Relaxed structures from a DFT study of an adlayer of RuCp on Al-terminated RuAl(100)

They can include metastable forms and reference structures, such as a clean host or a free molecule. Learned potentials proposed many of the starting structures, and made any amorphous part.

A slab (Al48C5H5Ru37), relaxed in rev-vdW-DF2 with the first 48 atoms held:
95
Lattice="10.7907 0 0 -4.1503 9.9606 0 0 0 27.5" pbc="T T F"
Al 0 0 6
Al 4.15 0.83 6
Al 8.3 1.66 6
Al 1.66 2.49 6
Al 5.81 3.32 6
Al -0.83 4.15 6
Al 3.32 4.98 6
Al 7.471 5.81 6
Al 0.83 6.64 6
Al 4.98 7.471 6
Al -1.66 8.3 6
Al 2.49 9.131 6
Ru 2.075 0.415 7.496
Ru 6.225 1.245 7.496
Ru -0.415 2.075 7.496
Ru 3.735 2.905 7.496
Ru 7.886 3.735 7.496
Ru 1.245 4.565 7.496
Ru 5.395 5.395 7.496
Ru -1.245 6.225 7.496
Ru 2.905 7.056 7.496
Ru 7.055 7.886 7.496
Ru 0.415 8.716 7.496
Ru 4.565 9.546 7.496
Al 0 0 8.993
Al 4.15 0.83 8.993
Al 8.3 1.66 8.993
Al 1.66 2.49 8.993
Al 5.81 3.32 8.993
Al -0.83 4.15 8.993
Al 3.32 4.98 8.993
Al 7.471 5.81 8.993
Al 0.83 6.64 8.993
Al 4.98 7.471 8.993
Al -1.66 8.3 8.993
Al 2.49 9.131 8.993
Ru 2.075 0.415 10.489
Ru 6.225 1.245 10.489
Ru -0.415 2.075 10.489
Ru 3.735 2.905 10.489
Ru 7.886 3.735 10.489
Ru 1.245 4.565 10.489
Ru 5.395 5.395 10.489
Ru -1.245 6.225 10.489
Ru 2.905 7.056 10.489
Ru 7.055 7.886 10.489
Ru 0.415 8.716 10.489
Ru 4.565 9.546 10.489
Al 4.135 0.823 11.977
Al 8.296 1.666 11.976
Al 1.664 2.487 11.972
Al 5.811 3.337 11.977
Al -0.835 4.153 11.972
Al 3.324 4.978 11.971
Al 7.47 5.794 11.977
Al 0.826 6.643 11.972
Al 4.984 7.464 11.976
Al -1.645 8.308 11.977
Al 2.483 9.132 11.976
Al -4.142 9.959 11.977
Ru 4.565 9.545 13.426
Ru 6.22 1.248 13.495
Ru -0.42 2.069 13.492
Ru 3.732 2.907 13.533
Ru 1.244 4.564 13.54
Ru -1.243 6.224 13.535
Ru 2.908 7.061 13.492
Ru 7.059 7.883 13.494
Ru 2.044 0.406 13.568
Ru 7.89 3.704 13.566
Ru 5.392 5.426 13.566
Ru 0.445 8.724 13.566
Al 4.15 0.833 14.796
Al 1.644 2.483 14.795
Al 5.807 3.319 14.795
Al -0.831 4.132 14.796
Al 3.32 4.999 14.794
Al 7.473 5.81 14.796
Al 0.847 6.648 14.795
Al -1.659 8.298 14.796
Al 8.308 1.6 14.926
Al 4.971 7.529 14.924
Al 2.55 9.146 14.919
Al 6.583 9.946 14.932
Ru 4.566 9.544 16.363
C 8.034 0.621 18.248
C 4.333 8.309 18.236
H 2.217 9.073 18.234
C 3.284 9.283 18.22
C 9.458 0.452 18.282
H 7.501 1.568 18.285
H 4.198 7.23 18.263
H 6.569 8.544 18.341
C 5.586 9.004 18.278
H 10.194 1.25 18.351

A slab (Al48C10H10Ru38), relaxed in rev-vdW-DF2 with the first 48 atoms held:
106
Lattice="10.7907 0 0 -4.1503 9.9606 0 0 0 27.5" pbc="T T F"
Al 0 0 6
Al 4.15 0.83 6
Al 8.3 1.66 6
Al 1.66 2.49 6
Al 5.81 3.32 6
Al -0.83 4.15 6
Al 3.32 4.98 6
Al 7.471 5.81 6
Al 0.83 6.64 6
Al 4.98 7.471 6
Al -1.66 8.3 6
Al 2.49 9.131 6
Ru 2.075 0.415 7.496
Ru 6.225 1.245 7.496
Ru -0.415 2.075 7.496
Ru 3.735 2.905 7.496
Ru 7.886 3.735 7.496
Ru 1.245 4.565 7.496
Ru 5.395 5.395 7.496
Ru -1.245 6.225 7.496
Ru 2.905 7.056 7.496
Ru 7.055 7.886 7.496
Ru 0.415 8.716 7.496
Ru 4.565 9.546 7.496
Al 0 0 8.993
Al 4.15 0.83 8.993
Al 8.3 1.66 8.993
Al 1.66 2.49 8.993
Al 5.81 3.32 8.993
Al -0.83 4.15 8.993
Al 3.32 4.98 8.993
Al 7.471 5.81 8.993
Al 0.83 6.64 8.993
Al 4.98 7.471 8.993
Al -1.66 8.3 8.993
Al 2.49 9.131 8.993
Ru 2.075 0.415 10.489
Ru 6.225 1.245 10.489
Ru -0.415 2.075 10.489
Ru 3.735 2.905 10.489
Ru 7.886 3.735 10.489
Ru 1.245 4.565 10.489
Ru 5.395 5.395 10.489
Ru -1.245 6.225 10.489
Ru 2.905 7.056 10.489
Ru 7.055 7.886 10.489
Ru 0.415 8.716 10.489
Ru 4.565 9.546 10.489
Al 4.136 0.809 11.982
Al 8.293 1.67 11.977
Al 1.669 2.483 11.978
Al 5.826 3.342 11.983
Al -0.841 4.155 11.977
Al 3.332 4.977 11.977
Al 7.456 5.788 11.982
Al 0.823 6.651 11.977
Al 4.99 7.462 11.977
Al -1.645 8.323 11.983
Al 2.48 9.136 11.978
Al -4.138 9.958 11.977
Ru 1.245 4.567 13.424
Ru 4.567 9.546 13.424
Ru 6.221 1.248 13.496
Ru -0.412 2.081 13.467
Ru 3.74 2.902 13.495
Ru -1.25 6.228 13.494
Ru 2.91 7.061 13.466
Ru 7.06 7.882 13.494
Ru 2.039 0.446 13.597
Ru 7.927 3.71 13.598
Ru 5.357 5.423 13.598
Ru 0.458 8.694 13.598
Al 4.151 0.831 14.797
Al 5.812 3.323 14.793
Al 7.469 5.808 14.794
Al -1.656 8.306 14.791
Al 8.313 1.601 14.914
Al 1.645 2.556 14.943
Al -0.77 4.158 14.941
Al 3.262 4.969 14.912
Al 0.845 6.591 14.905
Al 4.965 7.527 14.939
Al 2.558 9.142 14.945
Al 6.59 9.955 14.904
Ru 1.248 4.607 16.369
Ru 4.606 9.561 16.369
H 0.113 0.983 17.964
H 1.727 7.111 17.969
C 9.977 0.425 18.072
H 8.413 2.046 18.132
H 3.654 5.205 18.122
C 1.561 6.041 18.074
C 8.66 0.987 18.159
C 2.58 5.034 18.153
C 0.289 5.396 18.227
H 6.535 8.256 18.242
C 5.71 8.964 18.22
C 1.939 3.77 18.347
H -0.677 5.892 18.256
C 0.523 3.991 18.395
C 4.322 8.649 18.395
C 3.582 9.876 18.355
H 6.66 0.023 18.492
H 2.445 2.816 18.477
H -0.235 3.236 18.582
H 3.912 7.661 18.582

A slab (Al48C10H10Ru38), relaxed in rev-vdW-DF2 with the first 48 atoms held:
106
Lattice="10.7907 0 0 -4.1503 9.9606 0 0 0 27.5" pbc="T T F"
Al 0 0 6
Al 4.15 0.83 6
Al 8.3 1.66 6
Al 1.66 2.49 6
Al 5.81 3.32 6
Al -0.83 4.15 6
Al 3.32 4.98 6
Al 7.471 5.81 6
Al 0.83 6.64 6
Al 4.98 7.471 6
Al -1.66 8.3 6
Al 2.49 9.131 6
Ru 2.075 0.415 7.496
Ru 6.225 1.245 7.496
Ru -0.415 2.075 7.496
Ru 3.735 2.905 7.496
Ru 7.886 3.735 7.496
Ru 1.245 4.565 7.496
Ru 5.395 5.395 7.496
Ru -1.245 6.225 7.496
Ru 2.905 7.056 7.496
Ru 7.055 7.886 7.496
Ru 0.415 8.716 7.496
Ru 4.565 9.546 7.496
Al 0 0 8.993
Al 4.15 0.83 8.993
Al 8.3 1.66 8.993
Al 1.66 2.49 8.993
Al 5.81 3.32 8.993
Al -0.83 4.15 8.993
Al 3.32 4.98 8.993
Al 7.471 5.81 8.993
Al 0.83 6.64 8.993
Al 4.98 7.471 8.993
Al -1.66 8.3 8.993
Al 2.49 9.131 8.993
Ru 2.075 0.415 10.489
Ru 6.225 1.245 10.489
Ru -0.415 2.075 10.489
Ru 3.735 2.905 10.489
Ru 7.886 3.735 10.489
Ru 1.245 4.565 10.489
Ru 5.395 5.395 10.489
Ru -1.245 6.225 10.489
Ru 2.905 7.056 10.489
Ru 7.055 7.886 10.489
Ru 0.415 8.716 10.489
Ru 4.565 9.546 10.489
Al 4.136 0.808 11.982
Al 8.293 1.671 11.977
Al 1.668 2.481 11.977
Al 5.825 3.342 11.983
Al -0.84 4.155 11.978
Al 3.333 4.977 11.977
Al 7.457 5.79 11.981
Al 0.822 6.649 11.978
Al 4.988 7.463 11.978
Al -1.645 8.322 11.983
Al 2.479 9.135 11.977
Al -4.139 9.957 11.978
Ru 1.247 4.565 13.424
Ru 4.564 9.547 13.424
Ru 6.219 1.247 13.494
Ru -0.412 2.078 13.467
Ru 3.739 2.9 13.494
Ru -1.25 6.227 13.496
Ru 2.907 7.06 13.467
Ru 7.059 7.882 13.495
Ru 2.036 0.442 13.598
Ru 7.928 3.714 13.596
Ru 5.359 5.427 13.596
Ru 0.455 8.69 13.598
Al 4.148 0.827 14.795
Al 5.814 3.325 14.789
Al 7.471 5.811 14.797
Al -1.659 8.302 14.792
Al 8.313 1.612 14.905
Al 1.643 2.546 14.938
Al -0.762 4.161 14.943
Al 3.271 4.973 14.905
Al 0.841 6.58 14.916
Al 4.964 7.538 14.943
Al 2.548 9.136 14.938
Al 6.581 9.947 14.916
Ru 1.291 4.58 16.369
Ru 4.561 9.594 16.369
H 9.465 2.042 17.973
H 3.224 6.201 17.976
C 9.152 1.007 18.084
C 2.389 5.514 18.085
C 7.798 0.542 18.196
H 6.907 1.164 18.192
H 3.395 3.501 18.195
C 2.479 4.085 18.197
C 1.006 5.88 18.201
H 0.609 6.893 18.204
C 5.87 9.832 18.201
H -3.833 9.853 18.205
C 1.152 3.573 18.375
C 0.245 4.682 18.376
C 5.056 8.669 18.377
C 3.684 9.081 18.375
H 0.89 2.531 18.539
H -0.831 4.63 18.527
H 5.421 7.656 18.529
H 2.823 8.439 18.539

A slab (Al48C10H10Ru38), relaxed in rev-vdW-DF2 with the first 48 atoms held:
106
Lattice="10.7907 0 0 -4.1503 9.9606 0 0 0 27.5" pbc="T T F"
Al 0 0 6
Al 4.15 0.83 6
Al 8.3 1.66 6
Al 1.66 2.49 6
Al 5.81 3.32 6
Al -0.83 4.15 6
Al 3.32 4.98 6
Al 7.471 5.81 6
Al 0.83 6.64 6
Al 4.98 7.471 6
Al -1.66 8.3 6
Al 2.49 9.131 6
Ru 2.075 0.415 7.496
Ru 6.225 1.245 7.496
Ru -0.415 2.075 7.496
Ru 3.735 2.905 7.496
Ru 7.886 3.735 7.496
Ru 1.245 4.565 7.496
Ru 5.395 5.395 7.496
Ru -1.245 6.225 7.496
Ru 2.905 7.056 7.496
Ru 7.055 7.886 7.496
Ru 0.415 8.716 7.496
Ru 4.565 9.546 7.496
Al 0 0 8.993
Al 4.15 0.83 8.993
Al 8.3 1.66 8.993
Al 1.66 2.49 8.993
Al 5.81 3.32 8.993
Al -0.83 4.15 8.993
Al 3.32 4.98 8.993
Al 7.471 5.81 8.993
Al 0.83 6.64 8.993
Al 4.98 7.471 8.993
Al -1.66 8.3 8.993
Al 2.49 9.131 8.993
Ru 2.075 0.415 10.489
Ru 6.225 1.245 10.489
Ru -0.415 2.075 10.489
Ru 3.735 2.905 10.489
Ru 7.886 3.735 10.489
Ru 1.245 4.565 10.489
Ru 5.395 5.395 10.489
Ru -1.245 6.225 10.489
Ru 2.905 7.056 10.489
Ru 7.055 7.886 10.489
Ru 0.415 8.716 10.489
Ru 4.565 9.546 10.489
Al 4.136 0.809 11.981
Al 8.293 1.669 11.977
Al 1.668 2.482 11.978
Al 5.825 3.342 11.983
Al -0.842 4.155 11.978
Al 3.331 4.977 11.977
Al 7.456 5.788 11.982
Al 0.823 6.651 11.977
Al 4.989 7.461 11.977
Al -1.646 8.322 11.983
Al 2.479 9.135 11.978
Al -4.138 9.958 11.977
Ru 1.244 4.566 13.423
Ru 4.566 9.545 13.424
Ru 6.22 1.247 13.496
Ru -0.413 2.08 13.468
Ru 3.739 2.901 13.495
Ru -1.251 6.227 13.494
Ru 2.909 7.059 13.467
Ru 7.059 7.881 13.494
Ru 2.038 0.445 13.597
Ru 7.925 3.709 13.597
Ru 5.356 5.422 13.598
Ru 0.456 8.693 13.597
Al 4.15 0.83 14.796
Al 5.811 3.322 14.793
Al 7.468 5.807 14.794
Al -1.658 8.305 14.791
Al 8.312 1.6 14.913
Al 1.645 2.555 14.944
Al -0.773 4.157 14.94
Al 3.259 4.968 14.914
Al 0.843 6.589 14.905
Al 4.964 7.526 14.941
Al 2.555 9.141 14.942
Al 6.588 9.953 14.906
Ru 1.242 4.604 16.37
Ru 4.6 9.559 16.37
H 0.099 0.967 17.985
H 1.683 7.111 17.977
C 9.957 0.417 18.085
H 8.406 2.052 18.122
H 3.635 5.231 18.127
C 1.531 6.038 18.08
C 8.644 0.991 18.155
C 2.563 5.045 18.158
C 0.268 5.376 18.23
C 5.677 8.957 18.236
C 1.939 3.772 18.349
H -0.706 5.86 18.258
H 6.496 8.243 18.269
C 3.555 9.888 18.343
C 0.52 3.975 18.396
C 4.285 8.655 18.395
H 6.632 0.043 18.469
H 2.456 2.825 18.481
H -0.228 3.212 18.586
H 3.865 7.672 18.584

A slab (Al48C10H10Ru38), relaxed in rev-vdW-DF2 with the first 48 atoms held:
106
Lattice="10.7907 0 0 -4.1503 9.9606 0 0 0 27.5" pbc="T T F"
Al 0 0 6
Al 4.15 0.83 6
Al 8.3 1.66 6
Al 1.66 2.49 6
Al 5.81 3.32 6
Al -0.83 4.15 6
Al 3.32 4.98 6
Al 7.471 5.81 6
Al 0.83 6.64 6
Al 4.98 7.471 6
Al -1.66 8.3 6
Al 2.49 9.131 6
Ru 2.075 0.415 7.496
Ru 6.225 1.245 7.496
Ru -0.415 2.075 7.496
Ru 3.735 2.905 7.496
Ru 7.886 3.735 7.496
Ru 1.245 4.565 7.496
Ru 5.395 5.395 7.496
Ru -1.245 6.225 7.496
Ru 2.905 7.056 7.496
Ru 7.055 7.886 7.496
Ru 0.415 8.716 7.496
Ru 4.565 9.546 7.496
Al 0 0 8.993
Al 4.15 0.83 8.993
Al 8.3 1.66 8.993
Al 1.66 2.49 8.993
Al 5.81 3.32 8.993
Al -0.83 4.15 8.993
Al 3.32 4.98 8.993
Al 7.471 5.81 8.993
Al 0.83 6.64 8.993
Al 4.98 7.471 8.993
Al -1.66 8.3 8.993
Al 2.49 9.131 8.993
Ru 2.075 0.415 10.489
Ru 6.225 1.245 10.489
Ru -0.415 2.075 10.489
Ru 3.735 2.905 10.489
Ru 7.886 3.735 10.489
Ru 1.245 4.565 10.489
Ru 5.395 5.395 10.489
Ru -1.245 6.225 10.489
Ru 2.905 7.056 10.489
Ru 7.055 7.886 10.489
Ru 0.415 8.716 10.489
Ru 4.565 9.546 10.489
Al 4.136 0.808 11.982
Al 8.293 1.671 11.977
Al 1.669 2.481 11.978
Al 5.825 3.342 11.984
Al -0.841 4.155 11.978
Al 3.333 4.978 11.977
Al 7.456 5.789 11.982
Al 0.823 6.65 11.977
Al 4.989 7.462 11.978
Al -1.645 8.322 11.984
Al 2.478 9.136 11.978
Al -4.138 9.958 11.977
Ru 1.246 4.566 13.422
Ru 4.565 9.547 13.421
Ru 6.22 1.247 13.495
Ru -0.411 2.08 13.467
Ru 3.739 2.901 13.495
Ru -1.25 6.227 13.496
Ru 2.908 7.061 13.467
Ru 7.059 7.882 13.496
Ru 2.037 0.444 13.598
Ru 7.928 3.713 13.597
Ru 5.359 5.426 13.598
Ru 0.456 8.691 13.598
Al 4.149 0.828 14.795
Al 5.814 3.324 14.791
Al 7.47 5.81 14.796
Al -1.658 8.303 14.793
Al 8.314 1.607 14.905
Al 1.643 2.549 14.943
Al -0.764 4.16 14.945
Al 3.266 4.972 14.905
Al 0.843 6.582 14.91
Al 4.964 7.536 14.944
Al 2.551 9.138 14.944
Al 6.581 9.95 14.91
Ru 1.276 4.586 16.372
Ru 4.573 9.582 16.372
H 9.016 2.166 17.971
H 3.514 5.833 17.97
C 10.058 0.175 18.116
H 0.32 0.445 18.054
C 8.95 1.085 18.074
C 2.542 5.356 18.073
C 1.276 6.028 18.119
H 1.119 7.103 18.059
C 7.748 0.328 18.26
H 6.741 0.735 18.318
H 3.07 3.183 18.312
C 2.307 3.954 18.257
C 0.259 5.042 18.328
C 5.39 8.818 18.325
C 0.895 3.759 18.416
H -0.803 5.241 18.443
H 5.984 7.914 18.438
C 3.962 8.91 18.417
H 0.401 2.817 18.629
H 3.283 8.091 18.631

A slab (Al48C15H15Ru39), relaxed in rev-vdW-DF2 with the first 48 atoms held:
117
Lattice="10.7907 0 0 -4.1503 9.9606 0 0 0 27.5" pbc="T T F"
Al 0 0 6
Al 4.15 0.83 6
Al 8.3 1.66 6
Al 1.66 2.49 6
Al 5.81 3.32 6
Al -0.83 4.15 6
Al 3.32 4.98 6
Al 7.471 5.81 6
Al 0.83 6.64 6
Al 4.98 7.471 6
Al -1.66 8.3 6
Al 2.49 9.131 6
Ru 2.075 0.415 7.496
Ru 6.225 1.245 7.496
Ru -0.415 2.075 7.496
Ru 3.735 2.905 7.496
Ru 7.886 3.735 7.496
Ru 1.245 4.565 7.496
Ru 5.395 5.395 7.496
Ru -1.245 6.225 7.496
Ru 2.905 7.056 7.496
Ru 7.055 7.886 7.496
Ru 0.415 8.716 7.496
Ru 4.565 9.546 7.496
Al 0 0 8.993
Al 4.15 0.83 8.993
Al 8.3 1.66 8.993
Al 1.66 2.49 8.993
Al 5.81 3.32 8.993
Al -0.83 4.15 8.993
Al 3.32 4.98 8.993
Al 7.471 5.81 8.993
Al 0.83 6.64 8.993
Al 4.98 7.471 8.993
Al -1.66 8.3 8.993
Al 2.49 9.131 8.993
Ru 2.075 0.415 10.489
Ru 6.225 1.245 10.489
Ru -0.415 2.075 10.489
Ru 3.735 2.905 10.489
Ru 7.886 3.735 10.489
Ru 1.245 4.565 10.489
Ru 5.395 5.395 10.489
Ru -1.245 6.225 10.489
Ru 2.905 7.056 10.489
Ru 7.055 7.886 10.489
Ru 0.415 8.716 10.489
Ru 4.565 9.546 10.489
Al 4.156 0.861 11.983
Al 8.291 1.669 11.972
Al 1.675 2.493 11.991
Al 5.801 3.3 12.005
Al -0.835 4.152 11.972
Al 3.322 4.959 11.986
Al 7.483 5.825 11.998
Al 0.824 6.643 11.963
Al 4.998 7.475 11.985
Al -1.684 8.287 11.98
Al 2.482 9.136 11.964
Al -4.144 9.948 11.986
Ru 2.902 7.056 13.405
Ru 2.078 0.423 13.499
Ru 6.252 1.204 13.547
Ru -0.435 2.084 13.454
Ru 7.903 3.728 13.464
Ru 1.227 4.568 13.477
Ru 5.394 5.392 13.493
Ru -1.194 6.21 13.534
Ru 0.411 8.72 13.481
Ru 4.546 9.566 13.468
Ru 3.732 2.944 13.648
Ru 7.016 7.877 13.632
Al 4.154 0.828 14.797
Al -1.655 8.29 14.774
Al 10.747 0.064 14.861
Al 1.567 2.508 14.898
Al 5.906 3.296 14.903
Al 3.288 5.049 14.932
Al 7.524 5.75 14.873
Al 0.893 6.644 14.887
Al 4.896 7.484 14.927
Al 2.506 9.075 14.908
Al 8.301 1.69 14.995
Al -0.823 4.118 14.993
Ru 2.856 7.077 16.38
Ru -0.411 1.994 16.483
Ru 7.898 3.801 16.487
H 6.211 6.284 17.09
H -2.526 9.77 17.081
H 5 3.908 17.439
C 0.974 0.558 17.531
C 6.694 5.395 17.499
H 2.355 2.329 17.725
C 6.038 4.125 17.692
H 0.716 8.559 17.847
C 1.365 1.898 17.869
H 0.581 5.844 17.938
H 5.722 9.369 17.942
C 10.433 0.338 18.017
C 1.553 7.882 18.008
C 7.976 5.335 18.137
C 1.479 6.448 18.057
H -2.095 6.149 18.2
C 2.909 8.266 18.285
C 6.929 3.284 18.436
C 2.79 5.952 18.353
H 3.278 9.286 18.361
C 0.265 2.511 18.547
H 3.059 4.909 18.5
C 3.67 7.072 18.495
C 9.998 1.543 18.641
C 8.115 4.04 18.714
H 6.714 2.271 18.768
H 4.721 7.018 18.769
H 0.265 3.518 18.956
H 9.041 1.669 19.134
H 8.952 3.721 19.32

A slab (Al48C15H15Ru39), relaxed in rev-vdW-DF2 with the first 48 atoms held:
117
Lattice="10.7907 0 0 -4.1503 9.9606 0 0 0 27.5" pbc="T T F"
Al 0 0 6
Al 4.15 0.83 6
Al 8.3 1.66 6
Al 1.66 2.49 6
Al 5.81 3.32 6
Al -0.83 4.15 6
Al 3.32 4.98 6
Al 7.471 5.81 6
Al 0.83 6.64 6
Al 4.98 7.471 6
Al -1.66 8.3 6
Al 2.49 9.131 6
Ru 2.075 0.415 7.496
Ru 6.225 1.245 7.496
Ru -0.415 2.075 7.496
Ru 3.735 2.905 7.496
Ru 7.886 3.735 7.496
Ru 1.245 4.565 7.496
Ru 5.395 5.395 7.496
Ru -1.245 6.225 7.496
Ru 2.905 7.056 7.496
Ru 7.055 7.886 7.496
Ru 0.415 8.716 7.496
Ru 4.565 9.546 7.496
Al 0 0 8.993
Al 4.15 0.83 8.993
Al 8.3 1.66 8.993
Al 1.66 2.49 8.993
Al 5.81 3.32 8.993
Al -0.83 4.15 8.993
Al 3.32 4.98 8.993
Al 7.471 5.81 8.993
Al 0.83 6.64 8.993
Al 4.98 7.471 8.993
Al -1.66 8.3 8.993
Al 2.49 9.131 8.993
Ru 2.075 0.415 10.489
Ru 6.225 1.245 10.489
Ru -0.415 2.075 10.489
Ru 3.735 2.905 10.489
Ru 7.886 3.735 10.489
Ru 1.245 4.565 10.489
Ru 5.395 5.395 10.489
Ru -1.245 6.225 10.489
Ru 2.905 7.056 10.489
Ru 7.055 7.886 10.489
Ru 0.415 8.716 10.489
Ru 4.565 9.546 10.489
Al 0.001 0.016 11.985
Al 4.136 0.824 11.985
Al 8.314 1.665 11.984
Al 1.661 2.477 11.984
Al 5.811 3.336 11.985
Al -0.844 4.144 11.985
Al 3.333 4.985 11.984
Al 7.471 5.797 11.984
Al 0.831 6.656 11.985
Al 4.966 7.464 11.985
Al -1.647 8.305 11.984
Al 2.491 9.117 11.984
Ru 3.737 2.905 13.435
Ru -1.243 6.225 13.434
Ru 4.567 9.545 13.435
Ru 2.047 0.37 13.542
Ru 6.22 1.248 13.496
Ru -0.383 2.122 13.543
Ru 7.857 3.69 13.542
Ru 1.24 4.568 13.496
Ru 5.428 5.442 13.543
Ru 2.877 7.01 13.542
Ru 7.05 7.888 13.496
Ru 0.447 8.762 13.543
Al 10.742 0.021 14.936
Al 4.112 0.869 14.942
Al 8.339 1.619 14.905
Al 1.715 2.47 14.911
Al 5.762 3.342 14.936
Al -0.869 4.189 14.942
Al 3.359 4.939 14.905
Al 7.526 5.79 14.911
Al 0.782 6.662 14.936
Al 4.941 7.509 14.942
Al -1.622 8.259 14.905
Al 2.545 9.111 14.911
Ru 3.723 2.922 16.364
Ru -1.256 6.242 16.364
Ru 4.552 9.56 16.364
H 7.72 1.952 17.997
H 1.21 3.03 18.037
H 2.727 5.269 17.994
H 7.02 6.325 18.039
H -2.277 8.58 17.991
H 2.039 9.682 18.035
C 8.086 0.931 18.085
C 2.295 3.063 18.108
C 3.1 4.25 18.083
C 8.105 6.37 18.108
C -1.894 7.565 18.081
C 3.125 9.709 18.107
C 9.45 0.534 18.267
H -0.487 1.204 18.34
C 3.164 1.942 18.307
C 4.466 3.863 18.265
H 5.316 4.537 18.337
C -1.805 5.258 18.308
C -0.523 7.192 18.264
H 0.319 7.876 18.335
C 3.987 8.582 18.305
H 2.854 0.906 18.417
C 4.507 2.436 18.403
H 8.685 4.219 18.418
C -0.467 5.766 18.404
H 3.67 7.548 18.414
C 5.333 9.068 18.403
H 5.392 1.842 18.611
H 0.423 5.181 18.613
H 6.213 8.468 18.612

A slab (Al48C15H15Ru39), relaxed in rev-vdW-DF2 with the first 48 atoms held:
117
Lattice="10.7907 0 0 -4.1503 9.9606 0 0 0 27.5" pbc="T T F"
Al 0 0 6
Al 4.15 0.83 6
Al 8.3 1.66 6
Al 1.66 2.49 6
Al 5.81 3.32 6
Al -0.83 4.15 6
Al 3.32 4.98 6
Al 7.471 5.81 6
Al 0.83 6.64 6
Al 4.98 7.471 6
Al -1.66 8.3 6
Al 2.49 9.131 6
Ru 2.075 0.415 7.496
Ru 6.225 1.245 7.496
Ru -0.415 2.075 7.496
Ru 3.735 2.905 7.496
Ru 7.886 3.735 7.496
Ru 1.245 4.565 7.496
Ru 5.395 5.395 7.496
Ru -1.245 6.225 7.496
Ru 2.905 7.056 7.496
Ru 7.055 7.886 7.496
Ru 0.415 8.716 7.496
Ru 4.565 9.546 7.496
Al 0 0 8.993
Al 4.15 0.83 8.993
Al 8.3 1.66 8.993
Al 1.66 2.49 8.993
Al 5.81 3.32 8.993
Al -0.83 4.15 8.993
Al 3.32 4.98 8.993
Al 7.471 5.81 8.993
Al 0.83 6.64 8.993
Al 4.98 7.471 8.993
Al -1.66 8.3 8.993
Al 2.49 9.131 8.993
Ru 2.075 0.415 10.489
Ru 6.225 1.245 10.489
Ru -0.415 2.075 10.489
Ru 3.735 2.905 10.489
Ru 7.886 3.735 10.489
Ru 1.245 4.565 10.489
Ru 5.395 5.395 10.489
Ru -1.245 6.225 10.489
Ru 2.905 7.056 10.489
Ru 7.055 7.886 10.489
Ru 0.415 8.716 10.489
Ru 4.565 9.546 10.489
Al 0.013 0.005 11.983
Al 4.151 0.816 11.983
Al 8.3 1.675 11.985
Al 1.646 2.486 11.985
Al 5.824 3.325 11.983
Al -0.829 4.136 11.983
Al 3.319 4.995 11.985
Al 7.457 5.806 11.985
Al 0.843 6.645 11.983
Al 4.981 7.456 11.983
Al -1.661 8.315 11.985
Al 2.477 9.126 11.985
Ru 6.225 1.245 13.437
Ru 1.244 4.566 13.437
Ru 7.055 7.886 13.437
Ru 2.106 0.461 13.541
Ru -0.446 2.028 13.542
Ru 3.733 2.907 13.496
Ru 7.917 3.78 13.542
Ru 5.366 5.348 13.542
Ru -1.248 6.226 13.496
Ru 2.937 7.1 13.541
Ru 0.385 8.669 13.54
Ru 4.563 9.548 13.496
Al 4.195 0.804 14.908
Al 8.244 1.679 14.937
Al 1.621 2.534 14.935
Al 5.853 3.286 14.913
Al -0.783 4.124 14.912
Al 3.266 4.999 14.935
Al 7.432 5.853 14.935
Al 0.872 6.608 14.909
Al 5.027 7.444 14.91
Al -1.715 8.32 14.934
Al 2.452 9.173 14.933
Al -4.108 9.928 14.911
Ru 6.181 1.264 16.363
Ru 1.208 4.595 16.363
Ru 7.016 7.912 16.363
H 4.032 2.573 17.922
H -0.834 6.064 17.923
H 4.922 9.303 17.922
C 4.95 2.009 18.061
C 0.04 5.433 18.061
C 5.818 8.704 18.061
H 0.808 0.295 18.194
C 5.053 0.581 18.18
C 6.269 2.561 18.199
H -0.847 3.363 18.185
H 6.522 3.619 18.206
C 0.033 4.002 18.188
C 1.398 5.883 18.192
H 5.015 6.6 18.182
H 1.732 6.918 18.192
C 5.869 7.274 18.186
C -3.634 9.209 18.193
H 0.075 9.836 18.17
C 6.433 0.256 18.379
C 7.181 1.476 18.39
C 1.384 3.573 18.383
C 2.225 4.731 18.385
C 7.236 6.899 18.381
C -2.762 8.091 18.386
H 2.685 9.221 18.55
H 8.251 1.564 18.567
H 1.71 2.55 18.555
H 3.298 4.738 18.559
H 7.605 5.89 18.551
H -1.69 8.143 18.562
